Relaxed structures from a DFT study of SiMe3Cl adsorbed on bare Ni(111)

They can include metastable forms and reference structures, such as a clean host or a free molecule. Learned potentials proposed many of the starting structures, and made any amorphous part.

A slab (C3ClH9Ni64Si, net moment 50.2 μB), relaxed in r2SCAN+rVV10 with the first 32 atoms held:
78
Lattice="9.8011 0 0 -4.9006 8.488 0 0 0 27" pbc="T T F"
Ni 0 1.415 5
Ni 2.45 1.415 5
Ni 4.901 1.415 5
Ni 7.351 1.415 5
Ni -1.225 3.537 5
Ni 1.225 3.537 5
Ni 3.675 3.537 5
Ni 6.126 3.537 5
Ni -2.45 5.659 5
Ni 0 5.659 5
Ni 2.45 5.659 5
Ni 4.901 5.659 5
Ni -3.675 7.781 5
Ni -1.225 7.781 5
Ni 1.225 7.781 5
Ni 3.675 7.781 5
Ni 1.225 0.707 7.001
Ni 3.675 0.707 7.001
Ni 6.126 0.707 7.001
Ni 8.576 0.707 7.001
Ni 0 2.829 7.001
Ni 2.45 2.829 7.001
Ni 4.901 2.829 7.001
Ni 7.351 2.829 7.001
Ni -1.225 4.951 7.001
Ni 1.225 4.951 7.001
Ni 3.675 4.951 7.001
Ni 6.126 4.951 7.001
Ni -2.45 7.073 7.001
Ni 0 7.073 7.001
Ni 2.45 7.073 7.001
Ni 4.901 7.073 7.001
Ni -1.212 2.115 8.988
Ni 1.235 2.115 8.987
Ni 3.688 2.114 8.99
Ni 6.139 2.114 8.989
Ni -2.436 4.236 8.989
Ni 0.013 4.245 9.01
Ni 2.461 4.237 8.99
Ni 4.913 4.236 8.99
Ni -3.661 6.359 8.986
Ni -1.204 6.353 9.012
Ni 1.23 6.354 9.011
Ni 3.686 6.36 8.986
Ni -4.888 8.48 8.987
Ni -2.437 8.479 8.987
Ni 0.014 8.479 8.99
Ni 2.462 8.479 8.989
Ni 0.02 1.4 10.975
Ni 2.47 1.403 10.973
Ni 4.921 1.406 10.976
Ni 7.371 1.402 10.979
Ni -1.215 3.51 10.967
Ni 1.256 3.508 10.966
Ni 3.7 3.522 10.977
Ni 6.142 3.521 10.974
Ni -2.445 5.645 10.966
Ni 2.49 5.645 10.964
Ni 4.92 5.647 10.972
Ni -3.659 7.77 10.969
Ni -1.212 7.782 10.968
Ni 1.252 7.784 10.969
Ni 3.697 7.769 10.975
Ni 0.018 5.647 11.085
H -3.14 5.456 13.436
H -1.805 8.21 13.449
Cl 0.309 5.496 13.527
C -2.762 5.25 14.445
H 7.217 4.175 14.519
C -1.418 8.037 14.461
H 4.433 0.08 14.55
Si -1.232 6.228 14.805
H 6.247 5.519 15.15
H -2.131 8.483 15.162
C -0.567 5.894 16.508
H -0.397 4.827 16.662
H 0.376 6.417 16.673
H -1.281 6.236 17.262

A slab (C3ClH9Ni64Si, net moment 50.2 μB), relaxed in r2SCAN+rVV10 with the first 32 atoms held:
78
Lattice="9.8011 0 0 -4.9006 8.488 0 0 0 27" pbc="T T F"
Ni 0 1.415 5
Ni 2.45 1.415 5
Ni 4.901 1.415 5
Ni 7.351 1.415 5
Ni -1.225 3.537 5
Ni 1.225 3.537 5
Ni 3.675 3.537 5
Ni 6.126 3.537 5
Ni -2.45 5.659 5
Ni 0 5.659 5
Ni 2.45 5.659 5
Ni 4.901 5.659 5
Ni -3.675 7.781 5
Ni -1.225 7.781 5
Ni 1.225 7.781 5
Ni 3.675 7.781 5
Ni 1.225 0.707 7.001
Ni 3.675 0.707 7.001
Ni 6.126 0.707 7.001
Ni 8.576 0.707 7.001
Ni 0 2.829 7.001
Ni 2.45 2.829 7.001
Ni 4.901 2.829 7.001
Ni 7.351 2.829 7.001
Ni -1.225 4.951 7.001
Ni 1.225 4.951 7.001
Ni 3.675 4.951 7.001
Ni 6.126 4.951 7.001
Ni -2.45 7.073 7.001
Ni 0 7.073 7.001
Ni 2.45 7.073 7.001
Ni 4.901 7.073 7.001
Ni -1.211 2.115 8.988
Ni 1.236 2.115 8.989
Ni 3.688 2.114 8.991
Ni 6.139 2.114 8.989
Ni -2.436 4.236 8.987
Ni 0.013 4.245 9.011
Ni 2.462 4.237 8.99
Ni 4.913 4.236 8.989
Ni -3.662 6.359 8.985
Ni -1.204 6.353 9.011
Ni 1.231 6.354 9.01
Ni 3.687 6.36 8.986
Ni -4.888 8.48 8.987
Ni -2.437 8.479 8.987
Ni 0.013 8.479 8.991
Ni 2.463 8.478 8.989
Ni 0.02 1.4 10.975
Ni 2.471 1.402 10.976
Ni 4.92 1.405 10.977
Ni 7.371 1.402 10.978
Ni -1.214 3.51 10.966
Ni 1.255 3.509 10.969
Ni 3.7 3.522 10.978
Ni 6.142 3.522 10.972
Ni -2.446 5.645 10.96
Ni 2.492 5.645 10.963
Ni 4.922 5.647 10.974
Ni -3.659 7.768 10.969
Ni -1.212 7.781 10.968
Ni 1.252 7.785 10.97
Ni 3.698 7.769 10.975
Ni 0.017 5.646 11.085
H 6.867 4.537 13.482
Cl 0.348 5.594 13.531
H -2.435 7.559 13.49
H -1.994 3.461 14.521
C -2.493 4.431 14.48
C -2.047 7.493 14.513
H -1.307 8.286 14.641
Si -1.323 5.821 14.838
H 6.49 4.431 15.206
H -2.881 7.684 15.195
C -0.562 5.689 16.529
H -0.082 4.719 16.67
H 0.186 6.468 16.686
H -1.334 5.801 17.295

A slab (C3ClH9Ni64Si, net moment 50.2 μB), relaxed in r2SCAN+rVV10 with the first 32 atoms held:
78
Lattice="9.8011 0 0 -4.9006 8.488 0 0 0 27" pbc="T T F"
Ni 0 1.415 5
Ni 2.45 1.415 5
Ni 4.901 1.415 5
Ni 7.351 1.415 5
Ni -1.225 3.537 5
Ni 1.225 3.537 5
Ni 3.675 3.537 5
Ni 6.126 3.537 5
Ni -2.45 5.659 5
Ni 0 5.659 5
Ni 2.45 5.659 5
Ni 4.901 5.659 5
Ni -3.675 7.781 5
Ni -1.225 7.781 5
Ni 1.225 7.781 5
Ni 3.675 7.781 5
Ni 1.225 0.707 7.001
Ni 3.675 0.707 7.001
Ni 6.126 0.707 7.001
Ni 8.576 0.707 7.001
Ni 0 2.829 7.001
Ni 2.45 2.829 7.001
Ni 4.901 2.829 7.001
Ni 7.351 2.829 7.001
Ni -1.225 4.951 7.001
Ni 1.225 4.951 7.001
Ni 3.675 4.951 7.001
Ni 6.126 4.951 7.001
Ni -2.45 7.073 7.001
Ni 0 7.073 7.001
Ni 2.45 7.073 7.001
Ni 4.901 7.073 7.001
Ni 7.365 0.001 9.012
Ni 1.237 2.116 8.985
Ni 3.69 2.115 8.987
Ni 6.146 2.11 9.009
Ni 8.581 2.108 9.012
Ni -2.437 4.235 8.991
Ni 0.013 4.235 8.986
Ni 2.464 4.237 8.987
Ni 4.914 4.235 8.989
Ni -3.663 6.358 8.99
Ni -1.213 6.358 8.99
Ni 1.24 6.36 8.989
Ni 3.687 6.359 8.988
Ni -4.889 8.48 8.987
Ni -2.437 8.48 8.989
Ni 0.015 8.481 8.99
Ni 0.038 1.402 10.959
Ni 2.471 1.403 10.975
Ni 4.901 1.401 10.964
Ni -1.197 3.539 10.967
Ni 1.249 3.525 10.969
Ni 3.694 3.526 10.975
Ni 6.14 3.541 10.971
Ni -2.429 5.65 10.978
Ni 0.021 5.647 10.977
Ni 2.471 5.645 10.975
Ni 4.922 5.647 10.977
Ni -3.649 7.766 10.972
Ni -1.208 7.767 10.978
Ni 1.237 7.755 10.969
Ni 3.706 7.755 10.967
Ni 7.376 1.403 11.086
H 0.408 0 13.502
Cl 7.069 1.387 13.539
H 0.247 3.072 13.513
C -0.168 3.051 14.527
C 4.88 8.449 14.509
H -0.831 3.913 14.633
H 4.298 7.529 14.588
Si 8.747 1.459 14.852
H 0.664 3.166 15.228
H -4.091 8.398 15.221
C 7.976 1.411 16.543
H 7.397 0.497 16.688
H 7.315 2.264 16.702
H 8.759 1.441 17.305

A slab (C3ClH9Ni64Si, net moment 39.5 μB), relaxed in rev-vdW-DF2 with the first 32 atoms held:
78
Lattice="9.8913 0 0 -4.9457 8.5661 0 0 0 27.2484" pbc="T T F"
Ni 0 1.428 5.046
Ni 2.472 1.428 5.046
Ni 4.946 1.428 5.046
Ni 7.419 1.428 5.046
Ni -1.236 3.57 5.046
Ni 1.236 3.57 5.046
Ni 3.709 3.57 5.046
Ni 6.182 3.57 5.046
Ni -2.473 5.711 5.046
Ni 0 5.711 5.046
Ni 2.473 5.711 5.046
Ni 4.946 5.711 5.046
Ni -3.709 7.853 5.046
Ni -1.236 7.853 5.046
Ni 1.236 7.853 5.046
Ni 3.709 7.853 5.046
Ni 1.236 0.714 7.065
Ni 3.709 0.714 7.065
Ni 6.182 0.714 7.065
Ni 8.655 0.714 7.065
Ni 0 2.855 7.065
Ni 2.472 2.855 7.065
Ni 4.946 2.855 7.065
Ni 7.419 2.855 7.065
Ni -1.236 4.997 7.065
Ni 1.236 4.997 7.065
Ni 3.709 4.997 7.065
Ni 6.182 4.997 7.065
Ni -2.473 7.138 7.065
Ni 0 7.138 7.065
Ni 2.473 7.138 7.065
Ni 4.946 7.138 7.065
Ni -1.235 2.139 9.074
Ni 1.24 2.138 9.077
Ni 3.715 2.138 9.077
Ni 6.188 2.139 9.076
Ni -2.468 4.29 9.097
Ni 0.004 4.28 9.074
Ni 2.477 4.28 9.077
Ni 4.95 4.28 9.073
Ni -3.694 6.415 9.099
Ni -1.241 6.416 9.097
Ni 1.239 6.424 9.074
Ni 3.715 6.423 9.073
Ni -4.941 8.561 9.073
Ni -2.468 8.563 9.074
Ni 0.004 8.561 9.076
Ni 2.477 8.563 9.075
Ni 0.004 1.424 11.073
Ni 2.477 1.429 11.074
Ni 4.95 1.424 11.078
Ni 7.422 1.422 11.075
Ni -1.221 3.55 11.062
Ni 1.245 3.564 11.077
Ni 3.71 3.564 11.074
Ni 6.175 3.554 11.065
Ni 0.024 5.706 11.062
Ni 2.477 5.708 11.073
Ni 4.934 5.706 11.062
Ni -3.712 7.864 11.063
Ni -1.228 7.864 11.065
Ni 1.243 7.851 11.075
Ni 3.711 7.851 11.072
Ni -2.472 5.71 11.188
Cl -2.158 5.526 13.6
H 4.295 5.703 13.588
H -4.043 8.406 13.589
C 4.66 5.493 14.609
C -3.679 8.195 14.611
H 2.259 0.092 14.717
H 4.76 4.402 14.714
Si -3.62 6.364 14.937
H 0.575 0.116 15.317
H 3.89 5.844 15.316
C -2.917 5.959 16.621
H 7.075 4.873 16.758
H -1.928 6.418 16.759
H -3.586 6.342 17.408

A slab (C3ClH9Ni64Si, net moment 39.7 μB), relaxed in vdW-DF2 with the first 32 atoms held:
78
Lattice="10.2343 0 0 -5.1172 8.8632 0 0 0 28.1934" pbc="T T F"
Ni 0 1.478 5.221
Ni 2.558 1.478 5.221
Ni 5.118 1.478 5.221
Ni 7.676 1.478 5.221
Ni -1.279 3.693 5.221
Ni 1.279 3.693 5.221
Ni 3.837 3.693 5.221
Ni 6.397 3.693 5.221
Ni -2.558 5.909 5.221
Ni 0 5.909 5.221
Ni 2.558 5.909 5.221
Ni 5.118 5.909 5.221
Ni -3.837 8.125 5.221
Ni -1.279 8.125 5.221
Ni 1.279 8.125 5.221
Ni 3.837 8.125 5.221
Ni 1.279 0.738 7.31
Ni 3.837 0.738 7.31
Ni 6.397 0.738 7.31
Ni 8.955 0.738 7.31
Ni 0 2.954 7.31
Ni 2.558 2.954 7.31
Ni 5.118 2.954 7.31
Ni 7.676 2.954 7.31
Ni -1.279 5.17 7.31
Ni 1.279 5.17 7.31
Ni 3.837 5.17 7.31
Ni 6.397 5.17 7.31
Ni -2.558 7.386 7.31
Ni 0 7.386 7.31
Ni 2.558 7.386 7.31
Ni 5.118 7.386 7.31
Ni 2.559 0 9.39
Ni 5.117 0 9.392
Ni 7.675 0 9.391
Ni 10.233 0 9.388
Ni 1.279 2.216 9.393
Ni 3.838 2.216 9.393
Ni 6.397 2.216 9.392
Ni 8.953 2.216 9.391
Ni -2.559 4.436 9.401
Ni -0.001 4.432 9.392
Ni 2.558 4.432 9.393
Ni 5.117 4.431 9.39
Ni -3.834 6.645 9.399
Ni -1.283 6.645 9.401
Ni 1.278 6.649 9.391
Ni 3.837 6.648 9.388
Ni -0.003 1.479 11.46
Ni 2.556 1.481 11.461
Ni 5.114 1.479 11.463
Ni 7.673 1.478 11.462
Ni -1.277 3.688 11.456
Ni 1.278 3.693 11.463
Ni 3.833 3.693 11.461
Ni 6.388 3.69 11.456
Ni -2.563 5.911 11.502
Ni 0.006 5.909 11.455
Ni 2.555 5.911 11.46
Ni 5.106 5.91 11.45
Ni -3.845 8.134 11.45
Ni -1.28 8.133 11.456
Ni 1.277 8.127 11.462
Ni 3.833 8.127 11.457
H 4.563 5.892 14.235
H -4.122 8.617 14.233
Cl -2.263 5.755 14.597
C 4.804 5.762 15.295
C -3.885 8.477 15.292
H 2.191 0.099 15.488
H 4.876 4.689 15.492
Si -3.837 6.653 15.743
H 0.462 0.129 15.876
H 3.968 6.162 15.878
C -3.374 6.391 17.55
H 6.94 5.328 17.787
H -2.419 6.865 17.785
H 6.096 6.827 18.201
